Relaxed surfaces of BaIn2O4 (P21/c)

Miller indices refer to the conventional cell with roughly a = 10.6 Å, b = 5.9 Å, c = 14.7 Å, beta = 110.0°. A slab's termination, or an adsorbate's site, needn't be the most stable one. Unless it was free, the lattice is the bulk crystal's, which may come from another functional.

A (11-2) slab (24 Ba, 48 In and 96 O atoms), relaxed in r2SCAN:
168
Lattice="11.9517 0 0 1.8995 15.6623 0 0 0 29.0037" pbc="T T F"
O 2.764 12.272 7.731
Ba 8.993 1.972 8.056
Ba 3.59 9.997 8.128
O 10.774 15.097 8.209
O 3.905 6.974 8.27
Ba 12.289 12.434 8.34
Ba 5.044 4.73 8.375
O 12.105 9.763 8.727
O 5.734 0.642 8.934
O 1.728 4.606 9.065
O 8.98 10.755 9.18
O 7.464 3.523 9.318
O 5.881 9.339 9.277
In 9.039 14.717 9.333
In 10.306 9.132 9.432
O 10.412 4.676 9.49
In 2.215 6.61 9.452
In 3.37 13.139 9.501
O 4.754 14.766 9.54
In 3.699 0.943 9.653
In 12.073 3.369 9.666
In 6.951 11.055 9.652
O 10.776 1.718 9.783
In 8.449 5.375 9.807
O 6.545 6.169 9.94
O 9.521 7.322 9.954
O 5.198 12.054 10.012
O 13.566 14.198 9.953
O 1.867 2.064 10.079
O 4.514 2.921 10.067
In 5.003 7.621 10.088
In 11.872 15.315 10.148
O 3.023 8.565 10.325
O 7.82 13.309 10.28
O 2.157 11.375 10.437
In 6.407 2.024 10.452
O 10.663 13.412 10.458
O 8.055 0.699 10.552
O 12.54 7.328 10.558
In 13.072 9.547 10.619
In 2.745 3.797 10.943
O 3.651 5.69 10.879
In 9.47 11.809 11.083
In 10.983 6.095 11.217
In 5.898 13.825 11.2
O 10.736 10.009 11.4
O 4.303 0.294 11.629
Ba 0.982 0.294 11.697
O 12.261 4.277 11.678
O 7.543 10.836 11.684
O 8.942 5.278 11.889
Ba 7.962 8.335 11.859
O 3.85 13.541 11.921
Ba 4.272 10.544 12.014
Ba 9.602 2.627 12.154
O 5.33 7.924 12.172
O 12.205 15.45 12.23
Ba 12.987 12.73 12.394
O 6.347 2.319 12.524
Ba 5.956 4.984 12.466
O 1.296 9.492 12.705
Ba 2.522 7.153 12.806
Ba 9.466 15.001 12.812
O 2.866 3.205 12.998
O 10.682 7.189 13.13
O 9.404 12.438 13.092
In 4.338 1.464 13.381
O 6.294 13.203 13.356
In 11.207 9.291 13.481
In 0.727 3.687 13.724
In 7.599 11.482 13.723
O 11.934 1.764 13.803
In 9.108 5.789 13.991
In 4.1 13.603 13.998
O 7.516 7.153 14.116
O 3.164 11.696 14.138
In 10.532 0.043 14.308
O 8.841 1.34 14.329
In 5.474 7.878 14.32
O 6.556 9.812 14.425
O 3.035 0.185 14.509
O 7.846 4.19 14.547
O 10.865 4.656 14.463
O 1.596 5.463 14.541
O 4.615 5.929 14.456
O 9.426 9.934 14.495
O 12.022 11.137 14.534
O 2.339 14.645 14.469
O 5.905 0.307 14.579
In 6.987 2.241 14.683
O 3.62 8.779 14.675
In 1.929 10.076 14.696
O 4.945 2.966 14.888
O 11.197 14.086 14.866
In 3.354 4.33 15.013
In 10.26 12.178 15.006
O 12.479 8.355 15.2
In 11.734 6.432 15.28
In 6.761 14.299 15.281
In 1.254 0.828 15.523
In 8.123 8.655 15.623
O 8.067 12.579 15.647
O 1.779 2.93 15.874
O 4.957 13.343 15.912
O 9.596 6.914 16.005
Ba 9.94 2.966 16.197
Ba 4.894 10.78 16.192
O 11.165 0.627 16.299
Ba 6.505 5.135 16.538
O 6.114 7.8 16.48
Ba 13.326 13.051 16.61
O 7.131 2.195 16.832
Ba 2.859 7.492 16.849
O 2.156 10.331 16.773
Ba 10.088 15.237 16.99
Ba 4.5 1.784 17.145
O 3.519 4.841 17.114
O 10.511 12.24 17.082
O 12.152 5.842 17.326
Ba 11.479 9.825 17.307
O 6.817 14.946 17.32
O 8.158 9.825 17.375
O 1.726 0.11 17.604
In 1.478 4.025 17.787
In 8.462 11.956 17.803
In 4.891 13.973 17.921
O 8.811 4.429 18.124
In 9.716 6.322 18.061
In 11.341 0.572 18.384
O 11.873 2.791 18.446
O 4.406 9.42 18.452
O 3.698 12.369 18.546
In 6.055 8.095 18.552
O 12.203 14.406 18.566
O 9.438 1.554 18.679
O 6.541 12.473 18.723
In 7.458 2.498 18.916
O 7.947 7.198 18.937
O 10.594 8.055 18.924
In 2.489 10.467 18.856
O 2.94 2.797 19.049
O 9.162 13.728 18.991
O 5.916 3.95 19.064
O 12.747 11.583 19.051
In 4.013 4.745 19.197
O 1.685 8.401 19.221
In 12.34 6.75 19.337
In 8.762 9.176 19.351
In 7.41 14.727 19.352
O 2.049 5.443 19.513
O 9.607 11.016 19.463
In 10.991 12.642 19.503
In 2.155 0.987 19.572
In 10.246 3.509 19.551
O 6.58 0.78 19.727
O 4.998 6.596 19.685
In 5.321 11.064 19.671
O 5.381 15.026 19.824
O 10.733 5.513 19.939
O 6.727 9.477 20.069
O 0.356 0.356 20.277
Ba 7.418 5.389 20.628
O 8.556 3.145 20.734
Ba 2.072 13.347 20.664
O 3.586 10.685 20.794
Ba 8.872 0.122 20.876
Ba 3.468 8.147 20.948
O 11.596 13.509 21.273

A (011) slab (16 Ba, 32 In and 64 O atoms), relaxed in r2SCAN:
112
Lattice="10.4238 0 0 -4.966 14.803 0 0 0 27.327" pbc="T T F"
O 3.819 14.009 7.848
Ba -1.18 12.466 8.382
O 4.004 8.257 8.721
In 5.49 13.236 8.753
O 4.022 0.258 8.924
O 1.23 11.506 8.971
In 2.429 13.086 9.018
O 0.865 6.31 9.054
O -3.646 11.728 9.121
Ba -1.419 7.144 9.197
O -1.073 9.847 9.195
O 0.906 0.101 9.56
O -1.143 3.98 9.649
In 5.373 7.069 9.627
In 2.357 7.438 9.564
Ba 9.073 1.521 9.938
O 6.326 5.342 9.908
In 2.544 1.224 10.107
In 5.323 1.315 10.1
O 3.767 2.988 10.085
O 6.654 8.507 10.316
O 4.093 12.731 10.34
In -2.608 10.305 10.531
O 1.614 14.346 10.531
Ba 4.381 10.21 10.613
In 0.429 10.416 10.67
O 6.574 2.693 10.879
Ba 1 4.489 10.918
O 3.816 6.416 11.045
O -1.182 12.127 10.968
In 7.968 4.496 11.127
O 1.702 8.631 11.169
In 4.892 4.309 11.291
O 1.445 1.977 11.719
O -1.363 6.317 11.734
O 4.019 0.613 11.808
O -1.054 9.312 11.904
Ba -3.831 13.43 12.003
In 3.007 13.384 12.078
In -0.03 13.46 12.072
O 6.618 10.822 12.166
O 1.487 11.599 12.155
O 9.249 0.221 12.387
O 9.087 3.256 12.496
O 6.485 4.911 12.719
In -0.021 7.692 12.7
In 3.015 7.558 12.826
Ba 6.857 7.607 12.827
O 1.431 6.145 13.01
O 4.149 9.261 13.003
O 3.995 3.684 13.213
In -0.066 1.813 13.297
Ba 6.94 1.819 13.33
O 4.043 12.099 13.347
In 2.995 1.802 13.377
O 1.538 14.124 13.408
In 2.463 10.692 13.95
O -1.046 13.173 13.919
O 1.414 0.394 13.98
Ba -1.482 10.675 13.997
In 5.524 10.68 14.03
O 1.462 8.81 14.114
O 1.309 3.233 14.324
O 4.027 6.349 14.317
Ba -1.4 4.887 14.5
In 2.442 4.935 14.501
In 5.479 4.801 14.627
O -1.027 7.583 14.608
O 6.795 9.238 14.831
O -3.791 12.273 14.94
O 3.971 0.895 15.172
O 9.263 1.671 15.161
In -2.516 13.913 15.249
In 0.522 13.836 15.255
Ba 4.323 13.866 15.324
O 6.512 3.181 15.423
O 1.439 11.88 15.519
O 6.82 6.176 15.593
O 4.013 10.517 15.608
In 0.566 8.184 16.036
O 3.756 3.863 16.158
In -2.51 7.997 16.2
O 1.642 6.078 16.282
O 6.64 0.366 16.359
Ba 4.458 8.005 16.409
O -1.116 9.8 16.448
In 5.029 2.077 16.657
Ba 1.076 2.284 16.714
In 8.066 2.188 16.796
O -1.122 12.951 16.796
O -1.196 3.986 17.011
O -3.601 14.565 16.987
O 1.69 9.505 17.242
In 0.135 11.178 17.227
In 2.913 11.269 17.22
O -0.869 7.151 17.419
Ba -3.615 10.973 17.389
In 0.085 5.425 17.7
O 6.601 8.513 17.678
In 3.1 5.055 17.763
O 4.551 12.393 17.767
O 6.531 2.646 18.132
Ba 6.877 5.35 18.13
O 9.103 0.765 18.206
O 4.593 6.184 18.273
In -1.937 14.211 18.309
O 4.228 0.987 18.356
O 1.436 12.235 18.403
O 1.454 4.237 18.606
In 5.426 14.06 18.574
Ba 6.638 0.027 18.945
O -3.327 13.287 19.479

A (101) slab (16 Ba, 32 In and 64 O atoms), relaxed in r2SCAN:
112
Lattice="5.8471 0 0 0 20.5374 0 0 0 29.3484" pbc="T T F"
O 3.13 4.423 7.696
O 0.454 1.763 7.876
In 1.401 3.465 8
O 3.683 7.967 8.526
In 4.117 5.964 8.581
O 2.425 11.109 8.58
O 0.097 5.009 8.675
O 3.995 14.091 8.704
Ba 1.476 14.91 8.888
In 1.934 9.107 8.989
O 1.664 17.885 9.132
In 4.27 12.06 9.214
Ba 4.231 17.958 9.386
Ba 4.407 2.599 9.548
Ba 1.333 20.476 9.501
O 3.935 0.035 9.749
O 5.626 10.384 9.72
O 0.717 7.61 9.846
O 1.773 3.262 10.205
In 1.356 5.527 10.308
O 0.186 13.139 10.337
In 4.655 8.596 10.351
O 3.422 5.846 10.602
In 1.471 11.503 10.626
O 2.83 9.645 10.846
O 5.598 16.195 10.757
In 4.382 14.498 10.881
O 3.187 12.676 10.996
O 2.71 15.788 11.101
In 1.385 17.432 11.208
O 0.123 19.175 11.578
In 4.26 20.421 11.844
O 5.301 1.787 11.863
O 2.87 18.84 11.984
O 0.467 5.068 12.098
In 1.37 2.743 12.22
O 4.71 7.921 12.322
In 4.327 5.728 12.613
Ba 1.476 8.375 12.63
O 1.063 11.274 12.676
O 2.53 1.011 12.87
Ba 4.317 11.318 12.875
Ba 1.455 14.182 12.884
O 4.679 14.296 13.045
O 3.149 3.901 13.206
Ba 4.344 17.098 13.214
In 1.341 19.6 13.409
O 1.097 17.267 13.532
In 4.362 2.173 13.78
O 2.812 6.602 13.961
O 5.195 20.351 14.022
O 0.398 3.164 14.097
In 1.413 5.048 14.225
O 5.548 6.268 14.499
O 3.013 9.685 14.507
In 4.345 8.057 14.573
O 0.09 9.405 14.841
In 1.422 11.033 14.775
O 2.624 12.821 14.849
In 4.337 14.042 15.124
O 3.322 15.926 15.251
O 2.271 19.276 15.326
O 5.735 12.488 15.387
In 1.439 16.917 15.568
O 4.02 1.822 15.816
In 4.264 20.027 15.939
Ba 1.421 1.991 16.135
O 0.226 15.188 16.142
O 1.755 4.794 16.304
Ba 4.378 4.908 16.464
Ba 1.394 7.771 16.473
O 5.454 18.078 16.478
O 3.987 7.815 16.672
Ba 4.399 10.714 16.719
In 1.404 13.362 16.735
O 1.787 11.169 17.026
In 4.294 16.346 17.129
O 3.391 14.021 17.25
O 5.793 0.25 17.364
O 2.377 17.302 17.485
In 1.337 19.205 17.504
O 3.047 20.452 17.771
In 4.308 1.657 18.141
O 5.633 3.302 18.247
O 0.263 6.413 18.353
In 1.458 4.592 18.467
O 5.754 9.445 18.502
O 2.675 2.894 18.591
In 4.394 7.586 18.722
O 0.498 13.244 18.746
O 3.11 5.95 19.011
In 1.731 10.493 18.997
In 4.28 13.563 19.041
O 4.696 15.828 19.143
O 3.641 11.479 19.502
O 2.703 8.705 19.628
O 1.012 19.055 19.6
Ba 1.483 16.49 19.801
Ba 4.256 19.151 19.847
Ba 1.308 1.131 19.963
In 1.346 7.029 20.135
O 4.588 1.204 20.216
In 4.858 9.982 20.359
Ba 4.399 4.179 20.46
O 1.072 4.999 20.644
O 3.021 14.08 20.673
O 5.349 7.98 20.768
O 0.759 11.123 20.823
In 1.193 13.125 20.768
In 4.325 15.625 21.348
O 3.378 17.327 21.473
O 0.206 14.667 21.653

A (21-3) slab (32 Ba, 64 In and 128 O atoms), relaxed in r2SCAN:
224
Lattice="15.6655 0 0 -0.7332 15.76 0 0 0 29.6083" pbc="T T F"
O 12.364 4.133 8.13
O 1.879 7.321 8.18
In 14.088 3.123 8.404
O -0.118 4.715 8.355
O 10.5 13.249 8.356
O 12.945 1.182 8.547
Ba 3.333 5.395 8.65
Ba 5.494 9.053 8.56
In 11.875 14.858 8.552
O 6.539 6.71 8.729
In -0.06 6.765 8.782
O 8.333 10.128 8.818
O 13.727 14.179 8.883
In 10.058 11.31 8.979
O 13.531 7.308 9.066
Ba 9.012 7.601 9.256
In -0.165 13.302 9.287
O 0.98 15.163 9.298
O 4.298 1.468 9.428
O 0.091 2.181 9.383
In 2.128 1.393 9.522
Ba 7.511 3.798 9.459
In 13.732 9.478 9.545
O 10.134 4.897 9.64
In 12.243 5.654 9.562
O 14.504 11.44 9.617
O 7.718 1.042 9.697
O 3.455 10.036 9.71
O 11.534 9.982 9.665
O 0.05 8.735 9.84
In 2.157 8.369 10.019
Ba 11.225 2.414 10.095
O 2.45 3.466 10.106
In 3.673 12.06 10.145
O 1.696 12.615 10.085
In 5.835 0.213 10.232
O 5.827 11.963 10.242
Ba 8.72 14.463 10.209
In 0.383 4.064 10.439
O 3.951 7.242 10.399
O 13.673 4.214 10.589
O 11.4 14.946 10.586
O 5.371 4.535 10.738
O 0.969 6.056 10.651
Ba 14.716 0.369 10.829
In 5.926 6.6 10.756
In 7.492 10.671 10.791
O 9.168 11.968 10.793
O 3.947 14.296 10.806
O 6.586 8.811 11.001
In 4.203 2.813 11.131
O 11.2 6.955 11.093
Ba 12.634 12.529 11.15
O 8.016 6.389 11.309
In 1.8 14.529 11.263
O -0.35 13.907 11.4
O 13.442 9.453 11.627
O 2.352 0.906 11.659
In 9.747 5.281 11.692
Ba 0.515 10.897 11.728
O 5.923 1.762 11.773
O 8.595 3.439 11.8
In 11.302 8.978 11.758
O 6.59 14.901 11.778
O 10.073 0.755 11.894
In 8.066 1.321 11.866
Ba 14.876 7.294 12.13
In 5.63 13.08 12.148
O 1.878 8.594 12.17
O 9.184 9.356 12.171
O 3.771 11.886 12.26
Ba 4.451 9.427 12.438
O 12.982 1.625 12.486
O 0.098 3.469 12.536
In 13.501 3.631 12.631
Ba 2.875 5.827 12.648
In 11.034 15.458 12.593
O 11.42 4.394 12.682
In 7.817 7.863 12.879
O 7.115 11.614 12.882
In 9.456 11.62 12.879
O 5.833 6.767 12.968
O 11.439 10.859 12.961
O 3.534 3.215 13.084
O 10.05 13.638 13.063
O 12.952 14.713 13.314
In 1.623 2.022 13.353
Ba 6.555 4.144 13.398
O 14.336 11.961 13.372
In 14.956 14.012 13.441
O 1.643 13.964 13.459
O 13.783 5.495 13.693
In 13.362 10.086 13.675
Ba 5.133 0.423 13.798
O 9.433 6.376 13.751
O 12.142 8.144 13.759
In 11.735 6.131 13.86
O 0.255 0.51 14.019
O 7.936 1.322 13.955
O 4.9 13.678 14.067
Ba 10.358 2.527 14.156
O 15.183 9.141 14.173
In 3.106 12.491 14.174
O 0.937 6.477 14.314
In 1.525 8.549 14.303
In 13.852 0.855 14.537
Ba 8.141 14.592 14.519
In -0.145 4.673 14.594
O 3.632 8.281 14.611
O 6.962 8.822 14.631
O 2.19 10.681 14.615
O 11.705 0.39 14.675
O 9.102 11.407 14.933
O 2.952 1.117 14.994
O 13.846 2.976 14.978
O 1.51 3.517 14.998
In 5.287 7.124 15.015
In 6.956 10.943 15.071
Ba 11.933 12.966 15.089
In 3.617 3.249 15.306
O 4.205 5.321 15.294
O 5.625 2.657 15.435
In 1.303 15.067 15.434
Ba 10.45 9.271 15.453
O -0.491 13.88 15.541
O 4.888 11.288 15.589
In 9.073 5.667 15.748
O 12.872 10.476 15.653
O 8.666 3.654 15.849
Ba 0.009 11.374 15.811
In 7.446 1.712 15.934
O 11.375 5.422 15.857
O 7.024 6.303 15.916
O 2.766 13.594 16.15
Ba 14.253 7.653 16.21
In 5.118 13.546 16.168
O 5.738 15.597 16.237
In 3.519 9.775 16.255
O 7.122 12.845 16.294
O 1.608 8.583 16.525
O 10.025 13.919 16.545
O 9.369 0.938 16.647
O 14.975 5.031 16.641
In 11.352 0.178 16.729
O 13.692 0.183 16.726
In 12.99 3.935 16.73
O 9.388 7.404 16.927
Ba 2.267 5.971 16.96
In 7.307 8.166 16.978
In 9.041 12.1 17.015
O 5.044 8.328 17.073
O 7.826 10.172 17.122
Ba 0.692 2.371 17.17
O 0.638 15.672 17.348
O 11.624 2.441 17.437
O 3.264 3.203 17.439
Ba 5.931 4.504 17.479
In 14.444 14.477 17.461
In 12.742 10.476 17.742
O 10.734 11.043 17.714
O 12.213 8.359 17.808
O 14.884 10.035 17.835
O 13.484 12.656 17.83
Ba 4.627 0.901 17.881
In 9.505 2.819 17.85
In 11.061 6.517 17.917
O 2.79 10.891 17.949
O 7.366 2.345 17.981
O 4.759 13.65 18.208
O 12.791 5.409 18.299
In 2.609 13.028 18.346
O 9.607 4.843 18.516
In 0.939 8.984 18.477
Ba 7.441 15.028 18.458
O 14.222 2.987 18.607
In 13.316 1.126 18.817
Ba 6.092 11.428 18.78
O 0.462 13.261 18.803
O 10.907 15.589 18.816
In 14.881 5.197 18.852
O -0.229 7.263 18.87
O 4.174 5.741 18.957
O 7.135 7.583 19.019
O 8.674 12.612 19.022
O 1.191 4.556 19.21
In 4.759 7.733 19.169
In 14.973 11.584 19.376
Ba 11.354 13.094 19.4
O 14.248 15.595 19.366
O 2.692 8.331 19.502
Ba 9.582 9.383 19.513
O 2.713 14.942 19.524
In 0.736 15.497 19.463
In 2.985 3.428 19.59
O 5.092 3.062 19.768
O 1.687 1.761 19.898
O 9.274 1.815 19.943
O 13.089 10.756 19.911
O 6.303 0.358 19.991
In 8.564 6.144 20.046
O 10.674 6.901 19.968
In 7.076 2.32 20.064
Ba 13.297 7.999 20.149
In 3.015 10.405 20.087
O 5.052 9.616 20.225
O 0.844 10.329 20.18
O 3.429 12.395 20.31
In 4.574 14.255 20.321
Ba 11.796 4.197 20.353
O 7.277 4.489 20.542
In 10.75 0.487 20.629
O 6.348 13.379 20.725
O 12.475 1.669 20.79
In 5.203 5.032 20.827
O 14.269 5.088 20.879
Ba 15.313 2.744 21.048
Ba 1.809 6.402 20.959
O 7.863 10.615 21.062
In 8.2 12.7 21.057
In 6.72 8.674 21.204
O 5.261 7.083 21.254
O 9.574 14.309 21.253
O 3.263 4.477 21.429
O 8.443 7.665 21.479

A (11-2) slab (24 Ba, 48 In and 96 O atoms), relaxed in r2SCAN:
168
Lattice="11.9517 0 0 1.8995 15.6623 0 0 0 29.1635" pbc="T T F"
O 10.618 2.075 7.781
Ba 13.549 15.515 8.246
Ba 8.21 2.232 8.329
Ba 6.524 7.23 8.28
O 1.622 12.38 8.325
O 6.723 4.542 8.367
Ba 2.896 9.94 8.515
O 2.998 7.254 8.767
O 10.429 13.84 8.93
O 4.571 2.037 9.177
O 11.854 8.228 9.214
In 11.771 12.257 9.3
In 1.207 6.566 9.447
O 8.701 6.791 9.421
In 5.051 4.02 9.525
O 7.677 12.197 9.55
In 11.281 2.847 9.604
O 1.344 2.086 9.658
In 9.821 8.501 9.725
O 4.448 11.699 9.66
In 8.406 14.109 9.676
In 2.966 0.794 9.781
O 12.401 4.765 9.913
In 6.221 10.699 9.909
O 3.528 14.832 9.947
O 5.116 8.871 9.953
O 7.371 0.412 10.11
O 8.075 9.546 10.088
O 9.421 3.703 10.183
In 2.746 12.813 10.191
O 6.613 15.166 10.16
O 10.501 0.873 10.324
In 7.812 5 10.253
O 10.749 10.776 10.349
O 5.885 6.102 10.428
O 3.446 4.81 10.612
In 3.971 7.019 10.63
O 1.846 10.626 10.67
O 12.685 13.626 10.678
In 11.045 15.023 10.69
In 5.63 1.275 11.007
O 6.46 3.222 11.009
In 12.36 9.228 11.163
In 1.864 3.546 11.266
In 8.837 11.334 11.258
O 1.66 7.413 11.448
O 9.151 13.448 11.64
O 10.435 8.282 11.727
O 3.199 1.707 11.788
Ba 10.801 5.69 11.798
Ba 5.693 13.572 11.895
O 11.844 2.912 11.964
O 6.67 11.09 11.971
Ba 0.357 0.247 12.14
Ba 7.19 7.959 12.145
O 8.136 5.478 12.281
O 3.17 12.804 12.274
Ba 8.926 2.396 12.485
Ba 3.794 10.181 12.55
O 4.237 7.169 12.688
O 10.984 15.368 12.742
Ba 5.342 4.659 12.926
Ba 12.294 12.429 12.921
O 5.701 0.613 13.063
O 1.709 4.672 13.231
O 12.259 9.856 13.184
O 9.139 10.686 13.392
In 2.168 6.761 13.524
In 9.062 14.576 13.5
In 3.564 1.142 13.828
In 10.442 8.974 13.755
O 4.675 14.87 13.996
In 11.979 3.28 14.068
O 10.431 4.683 14.113
In 6.959 11.129 14.063
O 6.052 9.21 14.225
In 8.363 5.334 14.379
In 3.289 13.165 14.365
O 13.558 14.427 14.397
O 9.444 7.337 14.461
O 5.143 12.081 14.549
O 7.657 13.294 14.454
O 10.697 1.666 14.609
O 1.766 2.135 14.561
O 4.465 2.924 14.603
O 7.486 3.393 14.555
O 2.988 8.641 14.614
O 12.425 7.427 14.709
O 10.638 13.384 14.702
O 6.524 6.295 14.766
In 4.841 7.557 14.799
In 11.719 15.388 14.784
O 2.078 11.511 14.938
O 7.751 0.377 15.05
In 6.203 1.78 15.095
In 1.172 9.593 15.101
O 3.455 5.852 15.167
In 2.667 3.917 15.335
In 9.64 11.748 15.409
In 5.962 13.961 15.639
In 11.02 6.146 15.664
O 10.943 10.036 15.772
O 4.522 0.387 15.933
O 7.823 10.866 15.98
O 12.481 4.447 16.101
Ba 0.889 0.401 16.238
Ba 7.788 8.292 16.242
O 9.098 5.354 16.422
O 3.893 13.553 16.476
Ba 4.336 10.541 16.613
Ba 9.256 2.663 16.679
O 4.96 7.918 16.889
O 11.946 15.244 16.883
Ba 5.873 4.813 17.024
Ba 12.892 12.762 17.019
O 6.339 2.147 17.2
O 1.46 9.632 17.193
Ba 2.437 7.15 17.269
O 3.031 3.352 17.375
O 9.647 12.44 17.436
Ba 9.281 15.032 17.365
O 10.931 7.274 17.523
O 6.47 13.309 17.716
In 4.366 1.514 17.898
In 11.245 9.388 17.905
In 7.722 11.494 18.001
O 11.722 1.837 18.154
In 0.601 3.784 18.156
In 9.037 5.699 18.473
O 7.397 7.096 18.485
O 6.285 10.096 18.494
In 4.159 13.703 18.533
O 2.784 0.25 18.551
O 2.245 14.619 18.736
O 7.681 4.187 18.84
O 9.333 9.946 18.814
In 10.37 0.059 18.911
O 8.762 1.357 18.981
O 1.517 5.556 19.003
In 5.384 7.909 18.973
O 10.811 4.648 19.054
O 12.007 11.175 19.075
O 4.602 5.89 19.216
O 3.014 11.851 19.211
O 5.781 0.294 19.25
In 1.909 10.023 19.254
In 3.264 4.266 19.383
In 10.261 12.221 19.438
O 4.887 2.973 19.505
In 11.676 6.612 19.487
O 3.682 9.023 19.503
In 1.18 1.039 19.639
In 6.901 2.212 19.559
O 12.405 8.524 19.614
O 11.381 13.931 19.743
In 6.923 14.156 19.717
In 8.311 8.465 19.864
O 8.228 12.494 19.949
O 1.66 3.022 19.986
O 9.653 6.882 20.234
O 5.132 13.468 20.397
Ba 5.234 10.782 20.648
O 11.46 0.518 20.796
Ba 9.972 2.827 20.835
O 6.508 8.342 20.838
Ba 6.533 5.207 20.917
Ba 13.557 13.491 20.883
O 7.564 2.984 21.382

A (102) slab (24 Ba, 48 In and 96 O atoms), relaxed in r2SCAN with the first 66 atoms held:
168
Lattice="5.8471 0 0 0 29.1766 0 0 0 30.2798" pbc="T T F"
In 1.437 6.785 12.271
In 1.487 21.374 12.271
O 5.287 7.564 12.663
O 3.484 22.152 12.663
Ba 4.423 4.318 12.759
Ba 4.348 18.906 12.759
O 1.184 4.579 13.013
O 1.74 19.167 13.013
Ba 1.498 1.398 13.207
Ba 1.425 15.986 13.207
O 4.708 1.42 13.339
O 4.063 16.008 13.339
O 1.785 13.168 13.495
O 1.139 27.757 13.495
Ba 4.422 13.191 13.628
Ba 4.349 27.779 13.628
O 4.108 10.01 13.821
O 4.663 24.598 13.821
Ba 1.499 10.27 14.076
Ba 1.424 24.859 14.076
O 2.363 7.025 14.171
O 0.56 21.613 14.171
In 4.36 7.803 14.563
In 4.411 22.391 14.563
O 3.365 3.596 15.009
O 5.405 18.184 15.009
In 1.484 4.677 15.054
In 1.439 19.266 15.054
O 2.678 0.502 15.447
In 4.388 1.764 15.424
O 0.245 15.091 15.447
In 4.383 16.352 15.424
O 5.541 6.056 15.608
O 5.745 12.014 15.631
In 1.501 13.345 15.628
O 3.229 20.644 15.608
O 3.026 26.602 15.631
In 1.423 27.933 15.628
O 0.041 8.891 15.729
O 2.883 23.48 15.729
O 5.807 0.331 15.964
O 2.964 14.919 15.964
O 0.306 3.166 16.084
In 4.424 10.466 16.065
O 2.821 11.797 16.061
O 2.618 17.755 16.084
In 4.346 25.054 16.065
O 0.102 26.385 16.061
O 3.169 8.72 16.245
O 5.602 23.308 16.245
In 1.46 7.458 16.268
In 1.464 22.047 16.268
In 4.363 4.545 16.639
In 4.408 19.133 16.639
O 2.482 5.626 16.683
O 0.442 20.215 16.683
In 1.487 1.419 17.13
In 1.437 16.008 17.13
O 3.484 2.197 17.521
O 5.287 16.786 17.521
Ba 4.423 13.54 17.617
Ba 4.348 28.129 17.617
O 1.184 13.801 17.872
O 1.74 28.389 17.872
Ba 1.498 10.62 18.065
Ba 1.425 25.208 18.065
Ba 4.308 9.436 7.895
Ba 4.463 24.024 7.895
O 1.885 9.34 8.218
O 1.039 23.928 8.218
O 4.173 6.9 8.44
O 4.598 21.489 8.44
O 1.762 4.023 8.609
Ba 1.502 6.785 8.558
O 1.162 18.611 8.609
Ba 1.421 21.373 8.558
Ba 4.331 4.168 8.858
Ba 4.44 18.756 8.858
O 4.082 0.506 9.015
O 4.688 15.094 9.015
Ba 1.54 1.126 9.118
Ba 1.383 15.714 9.118
O 0.491 12.163 9.43
O 2.432 26.751 9.43
In 4.532 13.159 9.895
In 4.239 27.747 9.895
In 1.369 10.146 10.048
In 1.554 24.734 10.048
O 5.325 9.039 10.109
O 3.445 23.628 10.109
O 0.203 5.882 10.622
In 4.361 7.196 10.601
O 2.72 20.47 10.622
In 4.41 21.784 10.601
O 5.658 2.842 10.681
In 1.464 4.112 10.73
O 3.263 11.478 10.683
O 3.112 17.43 10.681
In 1.459 18.701 10.73
O 5.508 26.066 10.683
O 2.795 14.301 10.85
O 0.128 28.89 10.85
O 2.956 5.685 11.019
O 5.815 20.273 11.019
O 2.776 2.533 11.111
O 0.148 17.121 11.111
In 4.427 1.227 11.154
O 2.592 8.538 11.239
In 4.344 15.816 11.154
O 0.332 23.126 11.239
In 1.463 12.799 11.419
In 1.461 27.387 11.419
O 5.619 14.095 11.525
O 3.151 28.684 11.525
In 4.39 9.956 11.78
In 4.38 24.544 11.78
O 0.473 10.937 11.871
O 2.451 25.525 11.871
O 4.762 10.606 18.281
O 4.009 25.194 18.281
O 1.18 7.892 18.373
O 1.744 22.48 18.373
Ba 4.289 7.779 18.578
Ba 4.482 22.368 18.578
O 4.561 4.595 18.694
O 4.21 19.184 18.694
O 0.567 1.68 19.042
Ba 1.36 4.932 18.974
O 2.357 16.268 19.042
Ba 1.564 19.52 18.974
In 4.329 2.402 19.447
In 4.442 16.991 19.447
O 2.909 12.574 19.815
O 0.015 27.162 19.815
In 1.243 14.023 19.886
In 1.68 28.611 19.886
O 3.61 0.464 20.225
O 5.16 15.052 20.225
O 2.822 9.617 20.357
In 4.538 10.813 20.407
O 0.102 24.205 20.357
In 4.233 25.402 20.407
O 2.838 6.496 20.509
In 1.38 7.965 20.541
O 0.086 21.084 20.509
In 1.544 22.553 20.541
O 2.772 3.4 20.623
O 5.743 6.543 20.601
O 0.151 17.989 20.623
O 3.027 21.132 20.601
O 0.108 12.441 20.809
O 2.815 27.029 20.809
In 4.292 5.125 20.863
In 4.479 19.713 20.863
In 1.216 2.195 21.073
O 5.415 3.382 21.126
In 1.708 16.784 21.073
O 3.355 17.971 21.126
O 0.295 9.694 21.212
O 2.629 24.282 21.212
In 4.008 13.672 21.324
In 4.762 28.26 21.324
In 1.76 11.184 21.452
In 1.164 25.772 21.452
O 0.713 0.262 21.6
O 2.211 14.85 21.6
O 3.536 11.837 22.281
O 5.234 26.425 22.281
